Relaxed structures: P6/mmm AlB2(0001) on Fm-3m Au(111)

1 cell of AlB2(0001) on 1 of Au(111), with [2-1-10] along [10-1]; the film is strained by −2.7% and −2.7% in the plane and +0.4% along its normal. The learned potential PET-MAD placed the film on the substrate, for up to three pairs of terminations. DFT then relaxed up to 6 Å on each side of the interface, with the rest of the substrate held and the rest of the film rigid, and the same atoms of each slab alone.

The interface (4 Al, 5 Au and 8 B atoms), relaxed in r2SCAN+rVV10:
17
Lattice="2.9074 0 0 -1.4537 2.5178 0 0 0 36" pbc="T T F"
Au 0.001 1.676 6.541
Au 1.454 2.514 8.969
Au 1.454 0.839 11.34
Au 0.021 1.677 13.698
Au 0.034 0.003 16.104
Al 1.461 0.86 18.101
B -0.019 1.715 19.75
B 2.881 0.041 19.767
Al 1.435 0.875 21.38
B -0.008 0.028 22.997
B -0.008 1.707 22.997
Al 1.446 0.867 24.636
B -0.002 0.029 26.236
B -0.001 1.707 26.237
Al 1.457 0.874 27.971
B 0.006 0.037 29.487
B 0.006 1.715 29.486

The strained slab of P6/mmm AlB2(0001) alone (4 Al and 8 B atoms), relaxed in r2SCAN+rVV10:
12
Lattice="2.9074 0 0 -1.4537 2.5178 0 0 0 25.6" pbc="T T F"
Al 1.445 0.878 7.066
B -0.008 0.034 8.844
B -0.004 1.71 8.844
Al 1.446 0.87 10.432
B -0.009 0.028 12.071
B -0.009 1.707 12.071
Al 1.445 0.868 13.71
B -0.003 0.03 15.31
B -0.002 1.708 15.311
Al 1.456 0.875 17.045
B 0.005 0.037 18.56
B 0.006 1.715 18.56
